Relaxed point defects in Sc5Ge3 (P63/mcm)

Each is one defect in a periodic cell, named by the atoms that it adds and removes. Nearby atoms may have rearranged, and its site needn't be the most stable one. Unless it was free, the lattice is the bulk crystal's, which may come from another functional.

One Sc vacancy (Ge18Sc29), relaxed in r2SCAN:
47
Lattice="7.936 0 -5.9018 -3.968 6.8728 -5.9018 3.968 6.8728 5.9018" pbc="T T T"
Ge 6.329 2.679 -7.359
Ge -0.848 6.861 -7.366
Sc 2.065 6.873 -7.387
Sc 4.932 8.528 -7.41
Ge 6.363 11.051 -7.424
Sc 4.966 5.186 -7.312
Sc 0.036 9.143 -5.902
Sc 0 4.582 -5.848
Sc 6.975 1.708 -4.492
Sc 5.928 6.851 -4.492
Ge 1.547 2.71 -4.38
Ge 5.485 4.142 -4.445
Sc 3.016 5.21 -4.393
Sc -2.052 6.88 -4.393
Ge 0.848 6.858 -4.38
Ge 8.781 6.925 -4.445
Sc 3.016 8.521 -4.416
Ge 5.518 9.58 -4.438
Ge 1.57 11.05 -4.438
Sc 6.984 12.097 -4.416
Sc 7.936 4.582 -3.152
Sc 3.968 2.269 -2.951
Sc 0.019 9.175 -2.951
Sc 7.917 9.175 -2.951
Sc 3.968 11.455 -2.951
Sc 0 4.582 -2.75
Ge 6.389 2.71 -1.522
Ge 2.451 4.142 -1.457
Sc 4.92 5.21 -1.508
Ge -0.845 6.925 -1.457
Ge 7.088 6.858 -1.522
Sc 9.988 6.88 -1.508
Sc 4.92 8.521 -1.486
Ge 2.418 9.58 -1.464
Ge 6.366 11.05 -1.464
Sc 0.952 12.097 -1.486
Sc 0.961 1.708 -1.41
Sc 2.008 6.851 -1.41
Sc 7.936 4.582 -0.054
Sc 7.9 9.143 0
Sc 0 9.205 0
Sc 2.97 5.186 1.41
Ge 1.607 2.679 1.457
Sc 5.871 6.873 1.486
Ge 8.784 6.861 1.464
Sc 3.004 8.528 1.508
Ge 1.573 11.051 1.522

One Ge vacancy (Ge17Sc30, net moment 2.9 μB), relaxed in r2SCAN:
47
Lattice="7.936 0 -5.9018 -3.968 6.8728 -5.9018 3.968 6.8728 5.9018" pbc="T T T"
Sc 2.044 6.873 -7.509
Ge 6.375 2.696 -7.372
Sc 4.924 5.21 -7.384
Sc 4.924 8.535 -7.384
Ge 6.375 11.05 -7.372
Ge -0.817 6.873 -7.296
Sc 7.933 4.574 -5.9
Sc 7.933 9.172 -5.9
Sc 6.984 1.666 -4.44
Ge 1.565 2.696 -4.422
Ge 5.505 4.183 -4.43
Sc 2.987 5.2 -4.431
Sc -2.018 6.873 -4.419
Sc 5.876 6.873 -4.435
Ge 8.785 6.873 -4.425
Sc 2.987 8.545 -4.431
Ge 5.505 9.562 -4.43
Ge 1.565 11.049 -4.422
Sc 6.984 12.079 -4.44
Sc 7.935 4.579 -2.953
Sc 7.935 9.166 -2.953
Sc 3.96 2.293 -2.95
Sc 0.009 4.547 -2.938
Sc 0.009 9.198 -2.938
Sc 3.96 11.453 -2.95
Sc 0.963 1.653 -1.458
Ge 6.373 2.697 -1.478
Ge 2.4 4.178 -1.479
Sc 4.916 5.216 -1.488
Ge -0.832 6.873 -1.542
Ge 7.072 6.873 -1.484
Sc 9.975 6.873 -1.472
Sc 4.916 8.53 -1.488
Ge 2.4 9.567 -1.479
Ge 6.373 11.049 -1.478
Sc 0.963 12.093 -1.458
Sc 2.037 6.873 -1.348
Sc 3.98 2.333 -0.008
Sc 7.926 4.588 -0.003
Sc 7.926 9.158 -0.003
Sc 3.98 11.413 -0.008
Ge 1.571 2.695 1.476
Sc 3.011 5.215 1.495
Sc 5.891 6.873 1.474
Ge 8.795 6.873 1.474
Sc 3.011 8.531 1.495
Ge 1.571 11.05 1.476
